Relaxed structures from a DFT study of Si2H6 adsorbed on 4H-SiC(0001), with one H on each top Si atom

They can include metastable forms and reference structures, such as a clean host or a free molecule. Learned potentials proposed many of the starting structures, and made any amorphous part.

A slab (48 C, 30 H and 50 Si atoms), relaxed in r2SCAN+rVV10 with the first 36 atoms held:
128
Lattice="10.6518 0 0 -5.3259 9.2248 0 0 0 32" pbc="T T F"
H 0 0 5
H 5.326 0 5
H 2.663 1.537 5
H 7.989 1.537 5
H 0 3.075 5
H 5.326 3.075 5
H -2.663 4.612 5
H 2.663 4.612 5
H 0 6.15 5
H 5.326 6.15 5
H -2.663 7.687 5
H 2.663 7.687 5
C 0 0 6.098
C 5.326 0 6.098
C 2.663 1.537 6.098
C 7.989 1.537 6.098
C 0 3.075 6.098
C 5.326 3.075 6.098
C -2.663 4.612 6.098
C 2.663 4.612 6.098
C 0 6.15 6.098
C 5.326 6.15 6.098
C -2.663 7.687 6.098
C 2.663 7.687 6.098
Si 3.551 0 6.729
Si 8.877 0 6.729
Si 0.888 1.537 6.729
Si 6.213 1.537 6.729
Si -1.775 3.075 6.729
Si 3.551 3.075 6.729
Si 0.888 4.612 6.729
Si 6.213 4.612 6.729
Si -1.775 6.15 6.729
Si 3.551 6.15 6.729
Si -4.438 7.687 6.729
Si 0.888 7.687 6.729
C 3.551 0 8.617
C 8.877 0 8.617
C 0.888 1.537 8.617
C 6.214 1.537 8.617
C -1.775 3.075 8.617
C 3.551 3.075 8.617
C 0.888 4.612 8.617
C 6.214 4.612 8.617
C -1.775 6.15 8.617
C 3.551 6.15 8.617
C -4.438 7.687 8.617
C 0.888 7.687 8.617
Si 0 0 9.246
Si 5.326 0 9.246
Si 2.663 1.537 9.246
Si 7.989 1.537 9.246
Si 0 3.075 9.246
Si 5.326 3.075 9.246
Si -2.663 4.612 9.246
Si 2.663 4.612 9.246
Si 0 6.15 9.246
Si 5.326 6.15 9.246
Si -2.663 7.687 9.246
Si 2.663 7.687 9.246
C 0 0 11.129
C 5.326 0 11.129
C 2.663 1.537 11.129
C 7.989 1.537 11.129
C 0 3.075 11.129
C 5.326 3.075 11.13
C -2.663 4.612 11.129
C 2.663 4.612 11.129
C 0 6.15 11.129
C 5.326 6.15 11.129
C -2.663 7.687 11.129
C 2.663 7.687 11.129
Si 1.775 -0.001 11.763
Si 7.101 0 11.763
Si -0.887 1.537 11.764
Si 4.438 1.537 11.764
Si 1.775 3.075 11.764
Si 7.102 3.075 11.764
Si -0.887 4.612 11.764
Si 4.438 4.612 11.764
Si -3.551 6.15 11.764
Si 1.776 6.15 11.764
Si -0.887 7.687 11.764
Si 4.438 7.687 11.764
C 1.775 -0.001 13.655
C 7.102 -0.001 13.655
C -0.887 1.537 13.656
C 4.438 1.537 13.657
C 1.775 3.075 13.655
C 7.102 3.075 13.657
C -0.887 4.612 13.655
C 4.439 4.612 13.656
C 1.776 6.149 13.657
C -3.55 6.15 13.655
C -0.887 7.687 13.656
C 4.438 7.687 13.657
Si 0 0 14.273
Si 5.327 -0.001 14.273
Si 2.661 1.537 14.271
Si 7.989 1.536 14.273
Si 0 3.075 14.273
Si 5.326 3.075 14.271
Si -2.662 4.614 14.273
Si 2.663 4.612 14.274
Si 0 6.149 14.274
Si 5.327 6.15 14.274
Si -2.663 7.688 14.273
Si 2.663 7.687 14.273
H 0.001 0 15.764
H 2.655 1.538 15.761
H 7.989 1.531 15.763
H -0.001 3.075 15.764
H 5.323 3.074 15.762
H -2.661 4.619 15.762
H 2.665 4.609 15.765
H -0.001 6.149 15.764
H 5.327 6.149 15.764
H -2.663 7.689 15.764
H 2.662 7.689 15.764
H 0.005 9.223 15.763
H 4.068 1.352 17.75
H 7.392 3.088 17.798
H 5.558 4.588 18.256
Si 6.297 3.398 18.752
Si 4.862 1.568 18.985
H 5.644 0.337 19.265
H 3.923 1.8 20.112
H 6.901 3.73 20.068

A slab (48 C, 30 H and 50 Si atoms), relaxed in r2SCAN+rVV10 with the first 36 atoms held:
128
Lattice="10.6518 0 0 -5.3259 9.2248 0 0 0 32" pbc="T T F"
H 0 0 5
H 5.326 0 5
H 2.663 1.537 5
H 7.989 1.537 5
H 0 3.075 5
H 5.326 3.075 5
H -2.663 4.612 5
H 2.663 4.612 5
H 0 6.15 5
H 5.326 6.15 5
H -2.663 7.687 5
H 2.663 7.687 5
C 0 0 6.098
C 5.326 0 6.098
C 2.663 1.537 6.098
C 7.989 1.537 6.098
C 0 3.075 6.098
C 5.326 3.075 6.098
C -2.663 4.612 6.098
C 2.663 4.612 6.098
C 0 6.15 6.098
C 5.326 6.15 6.098
C -2.663 7.687 6.098
C 2.663 7.687 6.098
Si 3.551 0 6.729
Si 8.877 0 6.729
Si 0.888 1.537 6.729
Si 6.213 1.537 6.729
Si -1.775 3.075 6.729
Si 3.551 3.075 6.729
Si 0.888 4.612 6.729
Si 6.213 4.612 6.729
Si -1.775 6.15 6.729
Si 3.551 6.15 6.729
Si -4.438 7.687 6.729
Si 0.888 7.687 6.729
C 3.551 0 8.617
C 8.877 0 8.617
C 0.888 1.537 8.617
C 6.214 1.537 8.617
C -1.775 3.075 8.617
C 3.551 3.075 8.617
C 0.888 4.612 8.617
C 6.214 4.612 8.617
C -1.775 6.15 8.617
C 3.551 6.15 8.617
C -4.438 7.687 8.617
C 0.888 7.687 8.617
Si 0 0 9.246
Si 5.326 0 9.246
Si 2.663 1.538 9.246
Si 7.989 1.537 9.246
Si 0 3.075 9.246
Si 5.326 3.075 9.246
Si -2.663 4.612 9.246
Si 2.663 4.612 9.246
Si 0 6.15 9.246
Si 5.326 6.15 9.246
Si -2.663 7.687 9.246
Si 2.663 7.687 9.246
C 0 0 11.13
C 5.326 0 11.13
C 2.663 1.538 11.129
C 7.989 1.537 11.13
C 0 3.075 11.129
C 5.326 3.075 11.129
C -2.663 4.612 11.13
C 2.663 4.613 11.13
C 5.326 6.15 11.13
C 0 6.15 11.13
C -2.663 7.688 11.129
C 2.663 7.688 11.13
Si 1.775 0 11.764
Si 7.101 0 11.764
Si -0.887 1.538 11.763
Si 4.438 1.538 11.764
Si 1.775 3.075 11.764
Si 7.101 3.075 11.764
Si -0.887 4.613 11.765
Si 4.439 4.612 11.764
Si -3.55 6.15 11.764
Si 1.776 6.15 11.764
Si -0.888 7.687 11.764
Si 4.438 7.687 11.765
C 1.775 0 13.656
C 7.101 0 13.657
C -0.887 1.538 13.654
C 4.438 1.538 13.655
C 1.775 3.075 13.657
C 7.102 3.075 13.657
C -0.887 4.613 13.657
C 4.439 4.611 13.656
C -3.55 6.15 13.656
C 1.776 6.15 13.657
C -0.888 7.687 13.655
C 4.439 7.687 13.659
Si 0 0.002 14.273
Si 5.324 0 14.272
Si 2.663 1.538 14.273
Si 7.99 1.538 14.272
Si 0 3.075 14.273
Si 5.326 3.074 14.274
Si -2.663 4.613 14.274
Si 2.664 4.612 14.274
Si 5.327 6.148 14.273
Si 0 6.151 14.274
Si -2.663 7.687 14.273
Si 2.663 7.688 14.272
H 0 0.009 15.762
H 2.664 1.537 15.764
H 7.996 1.539 15.762
H -0.002 3.072 15.764
H 5.326 3.073 15.764
H -2.664 4.613 15.764
H 2.663 4.614 15.764
H 5.328 6.142 15.763
H 0.003 6.154 15.765
H -2.664 7.687 15.764
H 2.66 7.688 15.764
H -0.008 9.224 15.761
H 4.749 7.61 17.718
H 6.725 0.21 17.762
H 2.858 6.246 18.348
Si 3.681 7.423 18.732
Si 7.676 0.117 18.898
H 8.525 1.337 18.904
H 4.328 7.144 20.04
H 6.893 0.081 20.16

The free adsorbate (6 H and 2 Si atoms), relaxed in r2SCAN+rVV10:
8
pbc="F F F"
Si -0.844 0.792 0.158
H -2.009 0.167 0.836
H -0.34 1.901 1.008
H -1.3 1.361 -1.135
Si 0.842 -0.793 -0.168
H 1.334 -1.277 1.148
H 1.984 -0.196 -0.908
H 0.334 -1.956 -0.939
